Relaxed structures from a DFT study of interstitial H in amorphous Ga-Zn oxide (Ga:Zn = 1:5)

They can include metastable forms and reference structures, such as a clean host or a free molecule. Learned potentials proposed many of the starting structures, and made any amorphous part.

A periodic cell (Ga12HO78Zn60, charge +1), relaxed in HSE06:
151
Lattice="12.428 0 0 0 12.428 0 0 0 12.428" pbc="T T T"
O 8.957 8.89 0.012
Zn 3.018 1.65 0.113
O 5.814 7.707 0.138
Zn 4.739 9.397 0.057
O 3.178 3.614 0.372
O 0.119 8.128 0.388
O 9.791 3.511 0.631
O 6.303 3.588 0.645
Zn 5.917 5.675 0.554
O 0.644 11.566 0.621
Zn 2.657 11.458 0.661
Zn 6.681 12.179 0.757
Zn 7.501 7.876 1.054
Zn 8.074 2.725 1.197
Zn 9.445 5.405 1.234
O 8.713 11.749 1.24
O 0.001 4.912 1.297
Zn 1.862 4.576 1.404
Zn 0.225 9.821 1.377
Ga 9.237 10.042 1.458
O 7.712 6.023 1.62
O 2.26 6.869 1.618
O 3.768 10.066 1.622
O 2.558 0.726 1.781
Zn 4.724 3.553 1.871
Zn 0.269 6.821 1.923
Zn 11.205 3.55 2.001
Zn 0.635 0.513 2.099
O 10.891 10.005 2.175
O 5.145 5.384 2.425
Zn 2.732 8.653 2.476
O 8.051 9.137 2.491
O 6.277 12.33 2.626
O 12.133 2.128 2.845
Zn 4.93 10.94 2.901
O 8.103 2.092 2.999
Zn 3.452 6.04 3.014
Zn 8.264 0.089 3.051
O 10.045 4.667 3.213
O 1.121 9.503 3.163
O 2.364 4.399 3.281
Zn 6.87 5.584 3.422
Zn 3.346 1.037 3.543
O 4.656 2.55 3.538
O 11.811 7.036 3.539
Ga 11.175 10.881 3.747
Zn 6.332 1.681 3.845
O 0.167 12.078 3.827
O 3.567 7.702 3.948
Zn 0.91 3.225 3.992
O 9.766 12.02 4.137
Zn 11.073 1.111 4.168
Ga 7.591 9.074 4.211
Zn 8.908 3.372 4.286
O 5.926 9.87 4.297
Zn 1.874 11.014 4.294
O 3.759 11.75 4.328
Ga 11.031 5.674 4.439
O 6.992 7.292 4.447
Zn 0.069 8.431 4.674
Zn 3.474 3.576 4.755
Zn 5.235 8.067 4.796
O 2.169 1.988 4.861
O 7.376 4.371 4.892
O 12.259 4.398 5.173
O 11.273 9.861 5.239
Zn 5.676 11.544 5.339
O 6.879 0.615 5.361
O 10.027 2.118 5.43
Zn 2.681 8.075 5.633
O 10.183 6.458 5.849
O 8.511 9.112 5.79
Zn 8.368 6.989 5.876
O 1.975 9.868 5.855
O 1.001 7.276 6.05
Zn 8.583 0.92 6.225
O 2.958 4.509 6.336
Zn 1.198 5.308 6.325
Ga 9.894 10.135 6.415
Zn 11.379 3.145 6.486
O 4.371 7.807 6.543
Zn 1.945 1.466 6.663
Zn 7.065 4.285 6.771
O 5.691 10.776 7.117
O 7.242 6.375 7.309
O 8.975 11.568 7.302
Zn 5.186 6.359 7.436
Ga 1.863 10.644 7.444
O 1.087 12.261 7.351
O 7.758 2.504 7.618
O 10.145 4.131 7.555
O 0.506 2.585 7.653
Zn 10.636 5.949 7.685
Zn 4.824 9.191 7.828
Zn 3.703 3.643 7.89
O 5.422 4.525 7.928
Zn 0.676 7.605 7.92
O 10.848 9.533 7.915
O 3.575 1.461 7.959
O 0.205 5.768 8.131
Zn 7.308 10.831 8.15
Zn 4.554 12.159 8.05
Zn 12.194 0.914 8.361
O 3.424 10.546 8.438
O 10.295 1.396 8.512
Ga 9.315 2.938 8.578
Zn 6.55 1.671 8.809
O 1.106 9.32 8.773
O 9.484 6.792 9.035
Ga 7.382 7.245 8.958
O 5.473 7.726 8.998
Zn 0.586 4.046 9.093
Zn 9.758 12.146 9.124
Zn 9.705 8.643 9.176
O 7.817 9.138 9.231
Ga 11.974 10.174 9.238
O 6.138 12.297 9.273
Zn 2.608 1.688 9.594
O 2.6 3.721 9.557
O 11.94 11.897 9.693
Zn 6.002 4.676 9.86
O 5.806 2.802 10.113
Zn 2.817 9.821 10.148
O 9.073 3.523 10.304
O 7.266 6.034 10.359
Zn 9.143 5.518 10.542
O 11.887 3.784 10.639
O 10.947 9.406 10.621
O 9.188 11.249 10.66
Zn 4.947 7.291 10.805
H 10.302 10.188 10.82
Zn 5.103 11.943 10.928
O 1.746 1.26 11.136
Zn 7.782 9.948 11.098
Ga 3.023 4.596 11.155
O 4.666 5.396 11.186
O 3.342 8.371 11.256
Ga 10.472 2.91 11.382
O 1.594 5.72 11.365
O 3.418 11.139 11.359
Zn 0.13 0.252 11.466
O 10.889 1.203 11.817
Ga 6.105 2.271 11.798
Zn 12.167 5.279 11.795
Zn 9.284 0.216 12.033
O 10.338 6.133 12.012
O 6.238 10.66 11.987
Zn 10.734 8.022 12.093
O 4.864 1.002 12.222
Zn 1.948 7.441 12.161
O 7.633 1.312 12.252

A periodic cell (Ga12HO78Zn60, charge +1), relaxed in r2SCAN:
151
Lattice="12.428 0 0 0 12.428 0 0 0 12.428" pbc="T T T"
Zn 2.952 1.633 0.132
Zn 4.825 9.297 0.108
O 5.882 7.646 0.167
O 3.187 3.589 0.385
O 0.188 8.141 0.437
O 9.794 3.455 0.618
Zn 5.899 5.631 0.582
Zn 2.681 11.442 0.553
O 0.661 11.593 0.599
O 6.241 3.572 0.681
Zn 6.596 12.126 0.709
Zn 7.6 7.8 1.041
O 8.676 11.748 1.109
Zn 8.039 2.713 1.192
Zn 9.464 5.364 1.235
O 0.003 4.904 1.316
Zn 1.873 4.589 1.388
Zn 0.237 9.854 1.359
Ga 9.254 10.073 1.411
O 7.726 5.952 1.647
O 2.31 6.863 1.624
O 3.771 10.061 1.558
O 2.629 0.66 1.819
Zn 0.305 6.81 1.908
Zn 4.701 3.528 1.954
Zn 11.209 3.53 1.98
Zn 0.702 0.493 2.102
O 10.901 10.072 2.155
O 5.149 5.371 2.476
Zn 2.745 8.649 2.457
O 8.126 9.088 2.467
O 6.258 12.196 2.572
O 12.206 2.132 2.782
Zn 4.924 10.87 2.895
Zn 8.133 0.124 2.981
O 8.119 2.115 3.006
Zn 3.456 6.044 3.061
O 1.167 9.557 3.129
O 10.055 4.649 3.231
O 2.408 4.379 3.258
Zn 6.882 5.494 3.434
O 11.801 7.054 3.492
Zn 3.483 1.019 3.558
O 4.725 2.567 3.661
Ga 11.107 10.908 3.759
O 0.137 12.083 3.837
Zn 0.936 3.245 3.969
O 3.561 7.726 3.971
Zn 11.165 1.135 4.114
O 9.686 12.073 4.101
Ga 7.628 9.008 4.168
Zn 6.531 2.173 4.269
Zn 9.021 3.334 4.309
O 5.969 9.832 4.33
Zn 1.904 11.05 4.277
Ga 11.064 5.69 4.426
O 7.019 7.217 4.435
O 3.834 11.723 4.389
Zn 0.145 8.465 4.558
O 2.191 1.977 4.82
Zn 3.477 3.596 4.792
Zn 5.259 8.007 4.785
O 7.256 4.101 4.869
O 12.273 4.398 5.16
O 11.262 9.801 5.182
Zn 5.771 11.584 5.28
O 6.989 0.615 5.369
O 10.106 2.051 5.402
Zn 2.696 8.101 5.699
O 10.205 6.496 5.828
O 8.484 9.071 5.816
O 1.928 9.889 5.819
Zn 8.864 0.488 5.931
Zn 8.386 6.977 5.897
O 0.98 7.314 5.973
O 2.922 4.565 6.327
Zn 1.167 5.368 6.346
Zn 11.389 3.13 6.493
Ga 10.007 9.908 6.499
Zn 1.921 1.561 6.63
O 4.416 7.867 6.554
H 7.04 9.887 6.599
Zn 7.071 4.301 6.83
O 6.358 10.433 7.058
O 7.242 6.325 7.282
O 9.252 11.437 7.279
O 10.018 4.114 7.401
Ga 1.92 10.662 7.418
O 1.222 12.329 7.423
Zn 5.16 6.385 7.458
O 0.511 2.645 7.665
O 7.643 2.62 7.717
Zn 10.58 5.896 7.671
Zn 0.24 7.788 7.69
Zn 3.637 3.751 7.924
Zn 5.003 9.213 7.854
O 11.099 9.167 7.878
O 3.437 1.665 8.015
O 5.368 4.575 7.967
O 0.126 5.835 8.075
O 3.626 10.585 8.244
Zn 4.229 12.396 8.256
Zn 12.249 0.928 8.36
O 10.368 1.45 8.459
Ga 9.279 2.924 8.526
Zn 7.489 11.023 8.597
Zn 6.477 1.702 8.826
O 1.26 9.415 8.752
O 9.454 6.706 9.031
Ga 7.458 7.182 8.965
O 5.543 7.721 9.007
Zn 0.529 4.164 9.081
Zn 9.934 12.161 9.103
O 5.93 12.325 9.154
O 7.941 9.023 9.293
Ga 12.056 10.063 9.348
Zn 9.826 8.542 9.37
Zn 2.413 1.843 9.646
O 2.52 3.842 9.574
O 11.886 11.838 9.642
Zn 5.988 4.642 9.884
O 5.642 2.786 10.144
Zn 2.826 9.784 10.055
O 8.568 11.53 10.248
O 9.068 3.505 10.274
O 7.258 5.98 10.384
O 11.871 3.798 10.639
Zn 9.146 5.473 10.577
O 11.15 9.155 10.587
Zn 5.021 7.28 10.803
Zn 5.019 11.9 10.896
Zn 7.824 9.869 11.116
O 3.22 11.28 11.132
O 1.593 1.369 11.199
Ga 3.014 4.632 11.193
O 4.664 5.412 11.227
Ga 10.457 2.87 11.341
O 3.426 8.416 11.261
Zn 0.051 0.221 11.458
O 1.588 5.753 11.455
O 10.748 1.101 11.639
Zn 9.069 0.212 11.826
Ga 5.978 2.262 11.832
Zn 12.157 5.282 11.812
O 6.179 10.611 11.893
O 10.334 6.129 12.045
Zn 10.818 8.021 12.079
O 4.785 0.927 12.231
Zn 1.998 7.5 12.164
O 7.523 1.331 12.262
O 8.984 8.887 12.412

A periodic cell (Ga12HO78Zn60, charge +1), relaxed in HSE06:
151
Lattice="12.428 0 0 0 12.428 0 0 0 12.428" pbc="T T T"
Zn 2.949 1.643 0.13
Zn 4.82 9.302 0.102
O 5.884 7.653 0.164
O 3.18 3.598 0.379
O 0.183 8.149 0.442
O 9.799 3.455 0.615
Zn 5.907 5.639 0.584
Zn 2.678 11.441 0.552
O 0.658 11.588 0.598
O 6.242 3.573 0.688
Zn 6.603 12.126 0.719
Zn 7.599 7.806 1.042
O 8.684 11.747 1.113
Zn 8.041 2.715 1.191
Zn 9.47 5.365 1.234
O 0.003 4.909 1.318
Zn 1.881 4.622 1.382
Zn 0.223 9.859 1.373
Ga 9.25 10.073 1.422
O 7.734 5.959 1.646
O 2.302 6.86 1.625
O 3.764 10.051 1.557
O 2.627 0.662 1.812
Zn 0.294 6.815 1.907
Zn 4.702 3.536 1.959
Zn 11.214 3.532 1.976
Zn 0.705 0.491 2.1
O 10.891 10.074 2.168
O 5.151 5.376 2.473
Zn 2.739 8.645 2.464
O 8.128 9.088 2.474
O 6.265 12.174 2.58
O 12.206 2.133 2.779
Zn 4.913 10.865 2.893
Zn 8.139 0.133 2.975
O 8.12 2.118 3.005
Zn 3.461 6.051 3.056
O 1.162 9.548 3.135
O 10.061 4.645 3.229
O 2.415 4.381 3.251
Zn 6.883 5.505 3.432
O 11.796 7.046 3.497
Zn 3.48 1.022 3.555
O 4.727 2.565 3.66
Ga 11.11 10.91 3.765
O 0.136 12.078 3.83
Zn 0.942 3.248 3.96
O 3.567 7.727 3.97
Zn 11.162 1.131 4.099
O 9.694 12.073 4.099
Ga 7.626 9.003 4.169
Zn 6.534 2.18 4.27
Zn 9.021 3.334 4.309
O 5.976 9.832 4.329
Zn 1.897 11.041 4.285
Ga 11.061 5.683 4.425
O 7.014 7.221 4.438
O 3.833 11.726 4.379
Zn 0.13 8.457 4.563
O 2.186 1.975 4.822
Zn 3.466 3.588 4.786
Zn 5.257 8.022 4.791
O 7.258 4.103 4.87
O 12.275 4.399 5.154
O 11.261 9.808 5.185
Zn 5.785 11.592 5.252
O 6.995 0.623 5.371
O 10.117 2.052 5.394
Zn 2.701 8.108 5.692
O 10.188 6.471 5.821
O 8.492 9.071 5.805
O 1.94 9.893 5.829
Zn 8.873 0.486 5.923
Zn 8.379 6.985 5.902
O 0.987 7.321 5.978
O 2.914 4.558 6.325
Zn 1.164 5.374 6.34
Zn 11.394 3.131 6.488
Ga 10.006 9.907 6.496
Zn 1.922 1.563 6.637
O 4.416 7.864 6.555
H 7.035 9.892 6.594
Zn 7.065 4.299 6.835
O 6.359 10.431 7.056
O 7.242 6.329 7.291
O 9.251 11.429 7.275
O 10.042 4.102 7.42
Ga 1.919 10.661 7.424
O 1.219 12.321 7.415
Zn 5.172 6.396 7.473
O 0.511 2.635 7.674
O 7.644 2.631 7.736
Zn 10.577 5.889 7.664
Zn 0.271 7.788 7.705
Zn 5.002 9.212 7.844
Zn 3.632 3.756 7.921
O 11.095 9.167 7.871
O 3.44 1.658 8.015
O 5.362 4.577 7.968
O 0.125 5.841 8.075
O 3.618 10.58 8.248
Zn 12.233 0.911 8.338
Zn 4.23 12.388 8.261
O 10.357 1.434 8.443
Ga 9.286 2.914 8.526
Zn 7.488 11.02 8.595
Zn 6.474 1.712 8.841
O 1.252 9.417 8.752
O 9.447 6.699 9.023
Ga 7.455 7.181 8.975
O 5.544 7.726 9.013
Zn 0.52 4.167 9.081
Zn 9.936 12.149 9.1
O 5.927 12.33 9.153
Zn 9.823 8.532 9.346
O 7.939 9.019 9.302
Ga 12.045 10.052 9.341
Zn 2.404 1.868 9.64
O 2.519 3.854 9.575
O 11.881 11.821 9.634
Zn 5.977 4.646 9.884
Zn 2.831 9.788 10.057
O 5.656 2.789 10.163
O 8.567 11.534 10.247
O 9.085 3.499 10.269
O 7.259 5.977 10.382
O 11.877 3.791 10.648
Zn 9.146 5.469 10.568
O 11.151 9.128 10.567
Zn 5.009 7.28 10.806
Zn 5.032 11.906 10.912
Zn 7.831 9.876 11.119
O 3.235 11.275 11.136
O 1.602 1.353 11.191
Ga 3.012 4.635 11.193
O 4.657 5.415 11.224
Ga 10.461 2.869 11.343
O 3.417 8.414 11.261
Zn 0.052 0.219 11.453
O 1.588 5.749 11.46
O 10.746 1.101 11.63
Zn 9.068 0.214 11.83
Ga 5.98 2.264 11.846
Zn 12.154 5.275 11.817
O 6.184 10.613 11.903
O 10.332 6.13 12.041
Zn 10.815 8.023 12.075
O 4.786 0.937 12.236
Zn 1.986 7.497 12.163
O 7.521 1.331 12.272
O 8.988 8.898 12.422

A periodic cell (Ga12HO78Zn60, charge +1), relaxed in r2SCAN:
151
Lattice="12.428 0 0 0 12.428 0 0 0 12.428" pbc="T T T"
O 5.824 7.646 0.17
Zn 4.767 9.286 0.223
O 3.148 3.551 0.298
O 0.109 8.104 0.426
O 9.754 3.405 0.604
Zn 5.855 5.632 0.569
O 0.548 11.562 0.575
O 6.208 3.594 0.722
Zn 2.613 11.413 0.723
Zn 6.567 12.127 0.83
Zn 7.537 7.808 1.046
O 8.676 11.746 1.114
Zn 7.991 2.744 1.224
Zn 9.444 5.357 1.238
Zn 1.878 4.672 1.268
O 12.407 4.918 1.347
Zn 0.156 9.821 1.339
Ga 9.21 10.046 1.419
O 7.702 5.965 1.614
O 2.489 0.729 1.717
O 2.257 6.911 1.671
O 3.83 10.115 1.7
Zn 4.58 3.537 1.943
Zn 0.253 6.822 1.942
Zn 0.586 0.486 2.034
Zn 11.181 3.53 1.957
O 10.835 10.024 2.199
O 5.11 5.371 2.448
Zn 2.75 8.694 2.507
O 7.978 9.166 2.45
O 12.17 2.131 2.74
O 6.323 12.275 2.728
Zn 8.334 0.119 2.949
O 8.086 2.094 3.02
O 2.49 4.33 3.13
Zn 3.442 6.069 3.062
O 1.097 9.518 3.097
O 10.021 4.619 3.169
Zn 4.914 10.97 3.168
Zn 6.834 5.519 3.39
Zn 3.3 1.036 3.469
O 11.697 7.051 3.505
O 4.702 2.479 3.606
Zn 0.958 3.284 3.827
Ga 11.116 10.893 3.78
O 0.112 12.093 3.8
Zn 6.365 1.572 3.953
O 3.595 7.739 3.988
Zn 11.18 1.163 4.124
Ga 7.651 8.981 4.193
O 9.754 12.099 4.172
Zn 8.897 3.352 4.314
Zn 1.792 11.025 4.276
O 3.568 11.768 4.296
Ga 11.037 5.616 4.385
O 6.946 7.248 4.386
Zn 0.147 8.424 4.544
O 6.039 9.903 4.522
O 2.128 2.027 4.772
Zn 3.498 3.555 4.751
O 7.418 4.436 4.919
Zn 5.258 8.057 4.866
O 12.343 4.402 5.094
O 11.34 9.802 5.202
O 10.162 2.182 5.382
O 7.19 0.632 5.481
Zn 2.699 8.085 5.699
O 8.609 8.886 5.749
Zn 6.402 11.393 5.665
O 10.091 6.18 5.837
Zn 8.302 6.787 5.799
O 1.911 9.835 5.815
O 0.984 7.276 5.931
Zn 9.047 0.622 6.148
O 2.984 4.578 6.263
Zn 1.227 5.359 6.326
Zn 11.566 3.116 6.4
Zn 1.964 1.386 6.521
Ga 10.045 9.77 6.472
O 4.395 7.918 6.617
Zn 6.955 4.362 6.775
O 1.088 12.214 7.231
O 7.159 6.365 7.29
O 9.249 11.252 7.279
Ga 1.88 10.604 7.417
Zn 5.097 6.396 7.496
O 5.987 10.912 7.499
O 7.782 2.778 7.649
Zn 10.651 5.875 7.649
O 0.602 2.465 7.709
Zn 0.355 7.757 7.702
O 3.458 1.532 7.869
Zn 3.599 3.662 7.855
O 10.703 3.977 7.882
O 11.091 9.018 7.869
Zn 4.961 9.271 7.919
O 5.321 4.554 7.973
Zn 4.448 12.237 7.958
Zn 12.123 0.777 8.149
O 10.17 1.221 8.091
O 0.221 5.843 8.065
O 3.488 10.575 8.367
Zn 7.677 10.691 8.399
Ga 9.427 2.88 8.489
O 1.202 9.353 8.767
Zn 6.661 1.981 8.863
Zn 0.286 4.078 9.007
O 9.429 6.566 8.988
Ga 7.418 7.145 8.972
O 5.517 7.742 9.045
Zn 9.88 12.094 9.174
O 7.979 8.941 9.325
Ga 11.985 9.991 9.31
Zn 2.181 1.817 9.369
Zn 9.86 8.36 9.366
O 5.51 0.445 9.499
O 2.474 3.804 9.492
O 11.821 11.78 9.547
H 4.956 1.198 9.794
Zn 5.896 4.728 9.895
Zn 2.754 9.803 10.111
O 5.683 2.869 10.216
O 9.05 3.375 10.237
O 8.383 11.548 10.182
O 7.253 5.965 10.407
Zn 9.109 5.368 10.556
O 11.048 9.179 10.598
O 11.88 3.718 10.726
Zn 4.927 7.324 10.823
O 1.534 1.282 11.012
Ga 2.964 4.574 11.103
Zn 7.769 9.875 11.116
Zn 4.882 11.816 11.123
O 4.58 5.445 11.204
O 3.362 8.428 11.319
O 3.112 11.209 11.314
Zn 0.018 0.157 11.379
Ga 10.43 2.812 11.365
O 10.653 1.004 11.453
O 1.576 5.698 11.555
Zn 8.948 0.201 11.791
Zn 12.121 5.258 11.829
Ga 5.922 2.273 11.906
O 10.289 6.084 12.012
O 6.161 10.612 12.001
Zn 10.748 7.988 12.068
Zn 1.948 7.487 12.194
O 4.713 0.966 12.308
O 7.453 1.314 12.337
Zn 2.821 1.614 12.41
O 8.931 8.879 12.417

A periodic cell (Ga12HO78Zn60, charge +1), relaxed in HSE06:
151
Lattice="12.428 0 0 0 12.428 0 0 0 12.428" pbc="T T T"
O 5.822 7.658 0.165
Zn 4.755 9.3 0.203
O 3.139 3.562 0.295
O 0.104 8.11 0.436
O 9.756 3.406 0.599
Zn 5.861 5.641 0.573
O 0.549 11.557 0.578
O 6.212 3.591 0.724
Zn 2.616 11.417 0.73
Zn 6.581 12.123 0.83
Zn 7.531 7.819 1.044
O 8.683 11.742 1.115
Zn 7.994 2.736 1.221
Zn 9.442 5.358 1.237
Zn 1.883 4.687 1.274
O 12.408 4.918 1.349
Zn 0.145 9.825 1.355
Ga 9.21 10.046 1.425
O 7.705 5.976 1.612
O 2.486 0.734 1.712
O 2.254 6.908 1.67
O 3.829 10.105 1.702
Zn 4.591 3.539 1.948
Zn 0.25 6.823 1.943
Zn 0.589 0.485 2.036
Zn 11.182 3.531 1.951
O 10.826 10.029 2.21
O 5.112 5.373 2.443
Zn 2.75 8.69 2.514
O 7.984 9.167 2.453
O 12.167 2.134 2.738
O 6.325 12.269 2.724
Zn 8.335 0.122 2.946
O 8.086 2.092 3.018
O 2.487 4.338 3.137
Zn 3.447 6.074 3.054
O 1.097 9.509 3.104
O 10.025 4.617 3.166
Zn 4.913 10.969 3.166
Zn 6.835 5.53 3.388
Zn 3.293 1.038 3.47
O 11.7 7.04 3.512
O 4.699 2.474 3.604
Zn 0.958 3.285 3.827
Ga 11.118 10.896 3.784
O 0.109 12.089 3.795
Zn 6.363 1.564 3.946
O 3.602 7.738 3.988
Zn 11.173 1.161 4.108
Ga 7.65 8.977 4.188
O 9.758 12.098 4.168
Zn 8.893 3.354 4.311
Zn 1.788 11.017 4.285
O 3.562 11.767 4.283
Ga 11.033 5.61 4.384
O 6.945 7.255 4.388
Zn 0.137 8.418 4.549
O 6.052 9.907 4.521
Zn 3.485 3.547 4.747
O 2.119 2.024 4.776
O 7.41 4.434 4.914
Zn 5.258 8.074 4.867
O 12.338 4.402 5.095
O 11.34 9.809 5.203
O 10.169 2.181 5.376
O 7.187 0.626 5.477
Zn 2.707 8.094 5.693
O 8.624 8.887 5.729
Zn 6.403 11.387 5.681
O 10.079 6.16 5.83
Zn 8.299 6.801 5.803
O 1.923 9.841 5.829
O 0.997 7.284 5.937
Zn 9.045 0.623 6.131
O 2.977 4.571 6.263
Zn 1.225 5.366 6.319
Zn 11.561 3.119 6.402
Zn 1.965 1.39 6.532
Ga 10.047 9.771 6.467
O 4.402 7.921 6.615
Zn 6.96 4.365 6.774
O 1.088 12.209 7.231
O 7.162 6.368 7.295
O 9.244 11.241 7.275
Ga 1.878 10.606 7.426
Zn 5.11 6.407 7.506
O 5.985 10.91 7.509
Zn 10.641 5.865 7.643
O 0.599 2.454 7.726
O 7.791 2.787 7.655
Zn 0.371 7.757 7.708
O 3.459 1.535 7.867
Zn 3.599 3.671 7.856
O 10.708 3.97 7.889
O 11.089 9.02 7.861
Zn 4.954 9.27 7.92
O 5.322 4.558 7.97
Zn 4.44 12.239 7.982
Zn 12.117 0.761 8.143
O 10.167 1.216 8.083
O 0.211 5.848 8.06
O 3.482 10.575 8.374
Zn 7.677 10.684 8.404
Ga 9.434 2.873 8.486
O 1.196 9.359 8.769
Zn 6.669 1.994 8.867
Zn 0.27 4.086 9.005
O 9.423 6.561 8.983
Ga 7.415 7.139 8.979
O 5.517 7.741 9.05
Zn 9.88 12.085 9.158
Zn 9.852 8.356 9.34
O 7.973 8.934 9.328
Ga 11.977 9.98 9.306
Zn 2.163 1.845 9.361
O 5.517 0.457 9.498
O 2.478 3.817 9.496
O 11.812 11.763 9.545
H 4.984 1.217 9.801
Zn 5.883 4.727 9.894
Zn 2.752 9.805 10.118
O 5.696 2.866 10.226
O 9.064 3.368 10.23
O 8.394 11.543 10.181
O 7.252 5.956 10.401
Zn 9.108 5.366 10.549
O 11.056 9.14 10.577
O 11.878 3.714 10.73
Zn 4.916 7.319 10.826
O 1.548 1.261 11.001
Ga 2.958 4.581 11.106
Zn 7.774 9.877 11.118
Zn 4.89 11.837 11.128
O 4.574 5.442 11.202
O 3.349 8.419 11.314
O 3.14 11.186 11.334
Zn 0.022 0.157 11.38
Ga 10.431 2.811 11.364
O 10.656 1.008 11.458
O 1.569 5.699 11.548
Zn 8.953 0.199 11.791
Zn 12.118 5.248 11.836
Ga 5.928 2.276 11.913
O 10.286 6.082 12.011
O 6.163 10.619 11.998
Zn 10.747 7.985 12.067
Zn 1.934 7.481 12.193
O 4.713 0.982 12.306
O 7.455 1.311 12.336
Zn 2.818 1.627 12.408
O 8.936 8.889 12.423

A periodic cell (Ga12HO78Zn60, charge -1), relaxed in r2SCAN:
151
Lattice="12.428 0 0 0 12.428 0 0 0 12.428" pbc="T T T"
Zn 2.89 1.671 0.041
O 5.815 7.663 0.2
Zn 4.784 9.342 0.203
O 3.151 3.627 0.347
O 0.161 8.103 0.423
Zn 5.87 5.643 0.544
O 9.795 3.456 0.611
O 6.259 3.623 0.638
O 0.588 11.576 0.594
Zn 2.653 11.444 0.7
Zn 6.582 12.149 0.784
Zn 7.57 7.793 0.979
Zn 8.025 2.761 1.217
Zn 9.479 5.373 1.231
O 8.662 11.721 1.155
O 0.034 4.906 1.301
Zn 0.219 9.821 1.335
Ga 9.234 10.03 1.422
Zn 1.911 4.616 1.453
O 7.723 5.949 1.59
O 2.487 0.758 1.709
O 2.304 6.836 1.651
O 3.786 10.097 1.678
Zn 4.673 3.513 1.867
Zn 0.297 6.82 1.934
Zn 11.225 3.545 1.98
Zn 0.597 0.518 2.063
O 10.884 9.992 2.147
O 5.136 5.349 2.447
O 8.105 9.015 2.437
Zn 2.766 8.651 2.506
O 6.282 12.244 2.66
O 12.206 2.173 2.833
Zn 8.256 0.105 3.044
O 8.023 2.129 3.016
Zn 3.475 6.03 3.134
O 1.099 9.456 3.116
O 10.036 4.638 3.193
Zn 4.909 10.928 3.183
O 2.484 4.351 3.308
O 4.668 2.421 3.433
Zn 6.864 5.516 3.354
Zn 3.265 1.028 3.486
O 11.749 7.041 3.493
Ga 11.13 10.884 3.721
O 0.14 12.074 3.788
Zn 6.254 1.471 3.9
Zn 0.976 3.291 4.023
O 3.579 7.715 4.013
O 9.824 12.126 4.026
Zn 11.158 1.152 4.149
Ga 7.671 8.867 4.158
O 3.523 11.739 4.228
Zn 8.927 3.317 4.288
Zn 1.779 10.991 4.257
Ga 11.011 5.676 4.424
O 7 7.169 4.444
O 6.008 9.776 4.356
Zn 0.079 8.436 4.597
O 2.19 2.023 4.87
Zn 3.645 3.478 4.878
Zn 5.273 8.02 4.893
O 7.512 4.484 4.997
O 12.271 4.446 5.161
O 11.26 9.832 5.191
O 7.237 0.473 5.253
O 10.12 2.149 5.42
O 8.4 9.649 5.621
Zn 6.844 11.076 5.63
Zn 2.67 8.126 5.715
Zn 8.194 6.203 5.843
O 10.085 6.473 5.786
H 5.127 2.921 5.864
O 1.87 9.883 5.858
O 0.95 7.316 5.992
Zn 8.835 0.859 6.285
O 2.915 4.566 6.347
Zn 1.19 5.38 6.369
Zn 11.42 3.2 6.506
Zn 6.493 3.637 6.476
Ga 9.966 10.082 6.473
O 4.359 7.891 6.615
Zn 2.002 1.504 6.663
O 7.144 6.761 7.287
O 5.998 10.826 7.334
Ga 1.902 10.688 7.446
O 9.21 11.568 7.373
O 1.137 12.328 7.381
O 10.071 4.181 7.457
Zn 5.213 6.423 7.484
O 7.711 2.384 7.596
Zn 10.573 6.003 7.648
O 0.537 2.658 7.655
Zn 0.33 7.805 7.761
Zn 3.692 3.711 7.891
Zn 4.986 9.264 7.868
O 11.008 9.273 7.859
O 3.581 1.503 7.975
O 5.428 4.591 7.965
Zn 4.62 12.201 7.984
O 0.124 5.857 8.097
Zn 12.232 0.967 8.345
O 10.342 1.502 8.441
O 3.513 10.593 8.376
Ga 9.256 2.992 8.502
Zn 7.43 11.051 8.67
O 1.186 9.399 8.759
Zn 6.523 1.706 8.893
O 9.462 6.774 9.038
Ga 7.404 7.326 8.994
Zn 0.567 4.141 9.075
O 5.464 7.806 9.088
Zn 9.915 12.228 9.173
Zn 9.78 8.626 9.336
Ga 11.996 10.104 9.314
O 7.9 9.131 9.364
O 5.967 12.417 9.414
O 2.567 3.765 9.546
Zn 2.548 1.695 9.559
O 11.874 11.88 9.639
Zn 6.024 4.741 9.865
O 5.757 2.878 10.143
Zn 2.82 9.844 10.109
O 9.025 3.535 10.257
O 8.592 11.571 10.337
O 7.27 6.084 10.402
Zn 9.144 5.53 10.542
O 11.848 3.821 10.618
O 11.117 9.203 10.583
Zn 4.931 7.341 10.845
Zn 4.935 11.944 10.979
O 1.578 1.38 11.073
Ga 3.002 4.629 11.143
O 4.643 5.442 11.196
Zn 7.783 9.952 11.18
Ga 10.435 2.897 11.322
O 3.367 8.469 11.338
O 3.177 11.287 11.285
Zn 0.067 0.22 11.436
O 1.583 5.776 11.352
O 10.752 1.13 11.64
Ga 6.003 2.284 11.819
Zn 12.176 5.291 11.801
Zn 9.082 0.235 11.905
O 10.34 6.126 12.036
Zn 10.799 8.022 12.031
O 6.145 10.65 11.996
Zn 1.973 7.477 12.185
O 4.755 1.027 12.263
O 7.515 1.334 12.33
O 8.965 8.886 12.389
